Relaxed structures: C2/m BiSe2(10-1) on P-3m1 Mg3Sb2(10-11)

2 cells of BiSe2(10-1) on 3 of Mg3Sb2(10-11), with [010] along [2-1-1-3]; the film is strained by +3.4% and −3.0% in the plane and +0.0% along its normal. The learned potential PET-MAD placed the film on the substrate, for up to three pairs of terminations. DFT then relaxed up to 6 Å on each side of the interface, with the rest of the substrate held and the rest of the film rigid, and the same atoms of each slab alone.

The interface (32 Bi, 63 Mg, 42 Sb and 64 Se atoms), relaxed in r2SCAN+rVV10:
201
Lattice="2.2795 8.2143 0 -13.6772 0 0 0 0 61.44" pbc="T T F"
Mg -9.121 1.534 6.711
Mg -4.562 1.534 6.711
Mg -0.003 1.534 6.711
Sb -11.401 3.074 7.08
Sb -6.842 3.074 7.08
Sb -2.283 3.074 7.08
Sb -11.401 7.112 7.722
Sb -6.842 7.112 7.722
Sb -2.283 7.112 7.722
Mg -9.119 5.121 7.765
Mg -4.56 5.121 7.765
Mg -0.001 5.121 7.765
Mg -11.402 0.375 8.56
Mg -6.842 0.375 8.56
Mg -2.283 0.375 8.56
Mg -11.396 3.335 9.912
Mg -6.837 3.335 9.912
Mg -2.277 3.335 9.912
Sb -9.12 4.881 10.638
Sb -4.561 4.881 10.638
Sb -0.001 4.881 10.638
Mg -11.394 6.996 10.845
Mg -6.835 6.996 10.845
Mg -2.276 6.996 10.845
Sb -11.398 0.794 11.344
Sb -6.839 0.794 11.344
Sb -2.28 0.794 11.344
Mg -9.118 2.308 12.014
Mg -4.559 2.308 12.014
Mg 0 2.308 12.014
Mg -9.118 5.255 13.401
Mg -4.559 5.255 13.401
Mg 0 5.255 13.401
Sb -11.398 6.769 14.072
Sb -6.839 6.769 14.072
Sb -2.28 6.769 14.072
Mg -11.398 0.623 14.439
Mg -6.839 0.623 14.439
Mg -2.28 0.623 14.439
Sb -9.118 2.692 14.806
Sb -4.559 2.692 14.806
Sb 0 2.692 14.806
Mg -11.398 4.206 15.476
Mg -6.839 4.206 15.476
Mg -2.28 4.206 15.476
Mg -11.398 7.153 16.863
Mg -6.839 7.153 16.863
Mg -2.28 7.153 16.863
Sb -11.398 0.453 17.534
Sb -6.839 0.453 17.534
Sb -2.28 0.453 17.534
Mg -9.118 2.521 17.901
Mg -4.559 2.521 17.901
Mg 0 2.521 17.901
Sb -11.398 4.589 18.268
Sb -6.839 4.589 18.268
Sb -2.28 4.589 18.268
Mg -9.118 6.104 18.939
Mg -4.559 6.104 18.939
Mg 0 6.104 18.939
Mg -11.398 0.836 20.325
Mg -6.839 0.836 20.325
Mg -2.28 0.836 20.325
Sb -9.118 2.35 20.996
Sb -4.559 2.35 20.996
Sb 0 2.35 20.996
Mg -11.398 4.419 21.363
Mg -6.839 4.419 21.363
Mg -2.28 4.419 21.363
Sb -9.118 6.487 21.73
Sb -4.559 6.487 21.73
Sb 0 6.487 21.73
Mg -11.398 8.002 22.401
Mg -6.839 8.002 22.401
Mg -2.28 8.002 22.401
Mg -9.118 2.734 23.788
Mg -4.559 2.734 23.788
Mg 0 2.734 23.788
Sb -2.278 4.279 24.373
Sb -11.455 4.215 24.52
Sb -6.822 4.176 24.54
Mg 0.041 6.383 24.675
Mg -4.608 6.334 24.862
Mg -9.149 6.079 25.009
Sb -13.652 0.073 25.124
Sb -4.516 0.131 25.175
Sb -9.162 0.242 25.24
Mg -2.249 1.679 25.686
Mg -11.522 1.706 25.974
Mg -6.761 1.577 26.082
Mg -2.091 5.18 27.05
Mg -11.757 4.502 27.349
Mg -6.693 4.571 27.33
Mg -7.24 7.594 27.939
Sb -9.225 5.55 28.036
Sb -4.572 6.346 28.01
Mg -11.127 7.679 27.99
Sb -1.753 2.491 28.25
Sb 0.083 6.37 28.4
Sb -12.58 2.062 28.757
Sb -6.017 2.285 28.847
Mg -3.631 0.503 28.96
Mg -3.882 4.016 29.431
Se -9.816 1.021 29.827
Mg -0.303 4.192 30.095
Mg -8.953 3.501 30.256
Bi -7.274 0.235 30.612
Se -2.527 4.67 31.527
Se -3.971 0.547 31.564
Se -8.524 5.653 31.865
Bi -6.232 4.217 32.004
Se -7.985 2.206 32.489
Se 1.912 7.63 32.521
Se 0.499 3.579 32.687
Bi -0.66 6.659 33.007
Bi -2.286 2.437 33.128
Se -5.773 6.881 33.164
Se -3.701 7.051 34.317
Se -4.86 3.043 34.373
Se -12 3.073 34.691
Se -10.973 7.123 34.702
Bi -9.478 4.666 34.77
Bi -10.55 0.453 34.947
Se -2.805 0.132 35.368
Se -1.594 4.26 35.407
Se -8.338 1.97 35.904
Se -7.206 6.11 35.919
Bi -4.089 4.975 36.325
Bi -5.324 0.897 36.367
Bi -1.109 1.886 37.128
Bi 0.03 5.993 37.128
Se -11.542 0.748 37.511
Se -10.402 4.855 37.511
Se -3.547 2.633 38.069
Se -2.408 6.74 38.069
Bi -9.266 2.291 38.447
Bi -8.126 6.398 38.447
Se -6.652 3.77 38.567
Se -5.512 7.877 38.567
Se -0.52 3.905 39.186
Se 0.62 8.012 39.186
Se -12.202 3.238 40.22
Se -11.062 7.345 40.22
Se -6.074 3.371 40.838
Se -4.934 7.478 40.838
Bi -4.598 0.772 40.958
Bi -3.459 4.88 40.958
Se -10.313 0.404 41.337
Se -9.173 4.512 41.337
Se -2.322 2.296 41.898
Se -1.183 6.403 41.898
Bi -12.749 1.158 42.279
Bi -11.609 5.266 42.279
Bi -8.772 2.156 43.134
Bi -7.632 6.263 43.134
Se -5.527 1.017 43.518
Se -4.387 5.125 43.518
Se -11.21 2.903 44.076
Se -10.07 7.01 44.076
Bi -3.251 2.561 44.454
Bi -2.111 6.668 44.454
Se -0.637 4.04 44.574
Se 0.503 8.147 44.574
Se -9.322 0.068 45.192
Se -8.182 4.175 45.192
Se -6.187 3.508 46.227
Se -5.048 7.615 46.227
Se -0.059 3.641 46.845
Se 1.08 7.748 46.845
Bi -12.261 1.042 46.965
Bi -11.121 5.149 46.965
Se -4.298 0.674 47.343
Se -3.158 4.781 47.343
Se -9.985 2.566 47.905
Se -8.845 6.673 47.905
Bi -6.734 1.428 48.285
Bi -5.595 5.535 48.285
Bi -2.757 2.425 49.141
Bi -1.617 6.533 49.141
Se -13.17 1.31 49.513
Se -12.03 5.417 49.513
Se -5.206 3.204 50.026
Se -4.066 7.311 50.026
Bi -10.839 2.813 50.462
Bi -9.699 6.92 50.462
Se -9.401 0.257 50.726
Se -8.261 4.364 50.726
Se -3.119 0.325 51.11
Se -1.979 4.432 51.11
Bi -5.78 1.04 52.442
Bi -4.641 5.148 52.442
Se -0.195 1.395 52.833
Se -7.349 3.899 52.846
Se 0.945 5.502 52.833
Se -6.21 8.006 52.846
Bi -1.187 3.755 53.829
Bi -0.048 7.862 53.829
Se -4.07 2.875 54.023
Se -2.93 6.982 54.023
Se -12.72 2.135 54.811
Se -11.58 6.242 54.811

The strained slab of C2/m BiSe2(10-1) alone (32 Bi and 64 Se atoms), relaxed in r2SCAN+rVV10:
96
Lattice="2.2795 8.2143 0 -13.6772 0 0 0 0 38.4" pbc="T T F"
Se -7.629 1.48 6.788
Se -2.467 4.731 8.141
Se -3.657 0.402 8.175
Bi -3.99 7.649 8.226
Bi -6.066 3.744 8.691
Se -8.325 5.27 8.68
Se -7.798 1.563 9.156
Se 0.672 3.496 9.443
Se 1.933 7.488 9.369
Se -6.358 6.346 9.652
Bi -2.075 2.647 9.803
Bi -0.71 6.48 9.803
Se -4.852 2.979 11.131
Se -3.683 7.021 11.14
Se -12.111 3.021 11.585
Se -10.994 7.07 11.566
Bi -9.526 4.603 11.743
Bi -10.662 0.463 11.811
Se -2.679 0.126 12.196
Se -1.585 4.194 12.226
Se -8.359 1.922 12.715
Se -7.234 6.076 12.757
Bi -5.202 0.735 13.082
Bi -4.097 4.926 13.083
Bi -1.122 1.869 13.969
Bi 0.017 5.976 13.969
Se -11.555 0.73 14.353
Se -10.415 4.838 14.353
Se -3.561 2.616 14.911
Se -2.421 6.723 14.911
Bi -9.279 2.274 15.289
Bi -8.139 6.381 15.289
Se -6.665 3.753 15.409
Se -5.525 7.86 15.409
Se -0.533 3.888 16.027
Se 0.607 7.995 16.027
Se -12.215 3.221 17.062
Se -11.076 7.328 17.062
Se -6.087 3.354 17.68
Se -4.948 7.461 17.68
Bi -4.611 0.755 17.8
Bi -3.472 4.862 17.8
Se -10.326 0.387 18.178
Se -9.186 4.495 18.178
Se -2.335 2.279 18.74
Se -1.196 6.386 18.74
Bi -12.762 1.141 19.12
Bi -11.622 5.248 19.12
Bi -8.785 2.139 19.976
Bi -7.645 6.246 19.976
Se -5.54 1 20.359
Se -4.4 5.107 20.359
Se -11.223 2.886 20.918
Se -10.083 6.993 20.918
Bi -3.264 2.544 21.296
Bi -2.124 6.651 21.296
Se -0.65 4.023 21.416
Se 0.49 8.13 21.416
Se -9.335 0.051 22.034
Se -8.195 4.158 22.034
Se -6.2 3.491 23.068
Se -5.061 7.598 23.068
Se -0.072 3.624 23.687
Se 1.067 7.731 23.687
Bi -12.274 1.025 23.807
Bi -11.134 5.132 23.807
Se -4.311 0.657 24.185
Se -3.171 4.764 24.185
Se -9.998 2.549 24.747
Se -8.858 6.656 24.747
Bi -6.747 1.411 25.127
Bi -5.608 5.518 25.127
Bi -2.77 2.408 25.983
Bi -1.63 6.516 25.983
Se -13.183 1.292 26.354
Se -12.044 5.4 26.354
Se -5.219 3.187 26.867
Se -4.079 7.294 26.867
Bi -10.852 2.796 27.303
Bi -9.712 6.903 27.303
Se -9.414 0.24 27.568
Se -8.275 4.347 27.568
Se -3.132 0.307 27.952
Se -1.992 4.415 27.952
Bi -5.794 1.023 29.284
Bi -4.654 5.13 29.284
Se -0.208 1.377 29.674
Se -7.362 3.882 29.688
Se 0.932 5.485 29.674
Se -6.223 7.989 29.688
Bi -1.2 3.738 30.67
Bi -0.061 7.845 30.67
Se -4.083 2.858 30.865
Se -2.943 6.965 30.865
Se -12.733 2.118 31.653
Se -11.593 6.225 31.653
